Relaxed surfaces of OsSi7Ni24 (Pm-3m)

Miller indices refer to the conventional cell with roughly a = 7.0 Å. A slab's termination, or an adsorbate's site, needn't be the most stable one. Unless it was free, the lattice is the bulk crystal's, which may come from another functional.

A (100) slab (48 Ni, 2 Os and 14 Si atoms), relaxed in PBEsol with the first 32 atoms held:
64
Lattice="6.9531 0 0 0 6.9531 0 0 0 26.5592" pbc="T T F"
Os 0 0 10.667
Si 3.477 0 10.667
Ni 1.75 1.75 10.667
Ni 5.203 1.75 10.667
Si 0 3.477 10.667
Si 3.477 3.477 10.667
Ni 1.75 5.203 10.667
Ni 5.203 5.203 10.667
Ni 1.75 0 12.416
Ni 5.203 0 12.416
Ni 0 1.75 12.416
Ni 3.477 1.743 12.409
Ni 1.743 3.477 12.409
Ni 5.21 3.477 12.409
Ni 0 5.203 12.416
Ni 3.477 5.21 12.409
Si 0 0 14.143
Si 3.477 0 14.143
Ni 1.743 1.743 14.143
Ni 5.21 1.743 14.143
Si 0 3.477 14.143
Si 3.477 3.477 14.143
Ni 1.743 5.21 14.143
Ni 5.21 5.21 14.143
Ni 1.75 0 15.87
Ni 5.203 0 15.87
Ni 0 1.75 15.87
Ni 3.477 1.743 15.877
Ni 1.743 3.477 15.877
Ni 5.21 3.477 15.877
Ni 0 5.203 15.87
Ni 3.477 5.21 15.877
Ni 1.737 1.737 7.131
Ni 5.217 1.737 7.131
Ni 1.737 5.217 7.131
Ni 5.217 5.217 7.131
Si 0 0 7.329
Si 3.477 0 7.274
Si 0 3.477 7.274
Si 3.477 3.477 7.294
Ni 1.759 0 8.9
Ni 5.194 0 8.9
Ni 3.477 1.743 8.906
Ni 0 1.759 8.9
Ni 1.743 3.477 8.906
Ni 5.21 3.477 8.906
Ni 0 5.194 8.9
Ni 3.477 5.21 8.906
Si 3.477 0 17.627
Ni 1.739 1.739 17.598
Ni 5.214 1.739 17.598
Si 0 3.477 17.627
Si 3.477 3.477 17.58
Ni 1.739 5.214 17.598
Ni 5.214 5.214 17.598
Os 0 0 17.758
Ni 3.477 1.789 19.242
Ni 1.789 3.477 19.242
Ni 5.164 3.477 19.242
Ni 3.477 5.164 19.242
Ni 1.838 0 19.28
Ni 5.115 0 19.28
Ni 0 1.838 19.28
Ni 0 5.115 19.28
